Relaxed crystal structures

Sr2V2O7 (P-1), relaxed in HSE06:
{"group": "P-1", "cell": {"a": 7.086, "b": 7.15, "c": 13.033, "alpha": 97.76, "beta": 92.99, "gamma": 89.93}, "sites": [["Sr", "2i", 0.0719, 0.3438, 0.345], ["Sr", "2i", 0.2514, 0.7121, 0.1454], ["Sr", "2i", 0.333, 0.2747, 0.6354], ["Sr", "2i", 0.3679, 0.8751, 0.8625], ["V", "2i", 0.1567, 0.8171, 0.4126], ["V", "2i", 0.1645, 0.1896, 0.0895], ["V", "2i", 0.2186, 0.396, 0.8887], ["V", "2i", 0.438, 0.7941, 0.6112], ["O", "2i", 0.0088, 0.3264, 0.5509], ["O", "2i", 0.0107, 0.8687, 0.8418], ["O", "2i", 0.0519, 0.9784, 0.3521], ["O", "2i", 0.0792, 0.28, 0.9729], ["O", "2i", 0.0692, 0.4295, 0.7902], ["O", "2i", 0.2988, 0.68, 0.3346], ["O", "2i", 0.2987, 0.3503, 0.1624], ["O", "2i", 0.3021, 0.6472, 0.6677], ["O", "2i", 0.3002, 0.9216, 0.5244], ["O", "2i", 0.3071, 0.0028, 0.056], ["O", "2i", 0.3071, 0.5969, 0.9515], ["O", "2i", 0.3821, 0.3156, 0.4478], ["O", "2i", 0.3913, 0.2546, 0.84], ["O", "2i", 0.4847, 0.0387, 0.2958]]}

InVO4 (C2/m), relaxed in HSE06:
{"group": "C2/m", "cell": {"a": 10.295, "b": 9.425, "c": 7.042, "beta": 104.66}, "sites": [["In", "4g", 0, 0.1879, 0], ["In", "4i", 0.2106, 0, 0.3691], ["V", "4h", 0, 0.2532, 0.5], ["V", "4i", 0.2741, 0, 0.9058], ["O", "4i", 0.1418, 0, 0.0394], ["O", "4i", 0.2091, 0, 0.6644], ["O", "8j", 0.0477, 0.1561, 0.3137], ["O", "8j", 0.1313, 0.3504, 0.6053], ["O", "8j", 0.1397, 0.3525, 0.027]]}

Cd2V2O7 (C2/m), relaxed in HSE06:
{"group": "C2/m", "cell": {"a": 7.099, "b": 9.074, "c": 4.984, "beta": 103.77}, "sites": [["Cd", "4g", 0, 0.3077, 0], ["V", "4i", 0.2227, 0, 0.4066], ["O", "2c", 0, 0, 0.5], ["O", "4i", 0.3916, 0, 0.7085], ["O", "8j", 0.2334, 0.1525, 0.2192]]}

ErVO4 (I41/amd), relaxed in HSE06:
{"group": "I4_1/amd", "origin": 2, "cell": {"a": 7.066, "c": 6.219}, "sites": [["Er", "4a", 0, 0.75, 0.125], ["V", "4b", 0, 0.25, 0.375], ["O", "16h", 0, 0.0658, 0.2007]]}

Tl4V2O7 (P-3m1), relaxed in HSE06:
{"group": "P-3m1", "cell": {"a": 6.012, "c": 7.856}, "sites": [["Tl", "2d", "1/3", "2/3", 0.0899], ["Tl", "2d", "1/3", "2/3", 0.5766], ["V", "2c", 0, 0, 0.2284], ["O", "1a", 0, 0, 0], ["O", "6i", 0.1529, 0.8471, 0.2959]]}

V2Te2O9 (Fdd2), relaxed in HSE06:
{"group": "Fdd2", "cell": {"a": 6.866, "b": 28.68, "c": 7.24}, "sites": [["V", "16b", 0.0604, 0.1588, 0], ["Te", "16b", 0.0761, 0.201, 0.4506], ["O", "8a", 0, 0, 0.1265], ["O", "16b", 0.0142, 0.0953, 0.2052], ["O", "16b", 0.0112, 0.3072, 0.7101], ["O", "16b", 0.0388, 0.1088, 0.8242], ["O", "16b", 0.1125, 0.2007, 0.8681]]}

Pb3V2O8 (C2), relaxed in HSE06:
{"group": "C2", "cell": {"a": 9.456, "b": 6.444, "c": 7.541, "beta": 115.1}, "sites": [["Pb", "2a", 0, 0, 0], ["Pb", "4c", 0.2338, 0.9417, 0.6314], ["V", "4c", 0.0977, 0.5195, 0.8046], ["O", "4c", 0.0199, 0.308, 0.2833], ["O", "4c", 0.0291, 0.7187, 0.2243], ["O", "4c", 0.2085, 0.5742, 0.6813], ["O", "4c", 0.2254, 0.4746, 0.0399]]}

CdV2O6 (C2/m), relaxed in HSE06:
{"group": "C2/m", "cell": {"a": 10.359, "b": 3.585, "c": 7.119, "beta": 100.74}, "sites": [["Cd", "2a", 0, 0, 0], ["V", "4i", 0.2492, 0, 0.6776], ["O", "4i", 0.1151, 0, 0.7602], ["O", "4i", 0.2378, 0, 0.3963], ["O", "4i", 0.3771, 0, 0.8591]]}

BiVO4 (I41/amd), relaxed in HSE06:
{"group": "I4_1/amd", "origin": 2, "cell": {"a": 7.311, "c": 6.409}, "sites": [["Bi", "4a", 0, 0.75, 0.125], ["V", "4b", 0, 0.25, 0.375], ["O", "16h", 0, 0.0703, 0.2064]]}

AgVO3 (Cm), relaxed in HSE06:
{"group": "Cm", "cell": {"a": 20.273, "b": 3.535, "c": 8.101, "beta": 107.02}, "sites": [["Ag", "2a", 0, 0, 0], ["Ag", "2a", 0.1129, 0, 0.7561], ["Ag", "2a", 0.3122, 0, 0.9169], ["Ag", "2a", 0.5574, 0, 0.3834], ["V", "2a", 0.218, 0, 0.45], ["V", "2a", 0.4396, 0, 0.6336], ["V", "2a", 0.6692, 0, 0.1235], ["V", "2a", 0.8949, 0, 0.3065], ["O", "2a", 0.1436, 0, 0.4949], ["O", "2a", 0.1945, 0, 0.1829], ["O", "2a", 0.2796, 0, 0.6295], ["O", "2a", 0.3869, 0, 0.3737], ["O", "2a", 0.4338, 0, 0.833], ["O", "2a", 0.5224, 0, 0.65], ["O", "2a", 0.5862, 0, 0.1085], ["O", "2a", 0.6756, 0, 0.9251], ["O", "2a", 0.7242, 0, 0.3775], ["O", "2a", 0.8348, 0, 0.1191], ["O", "2a", 0.9147, 0, 0.5709], ["O", "2a", 0.97, 0, 0.2678]]}
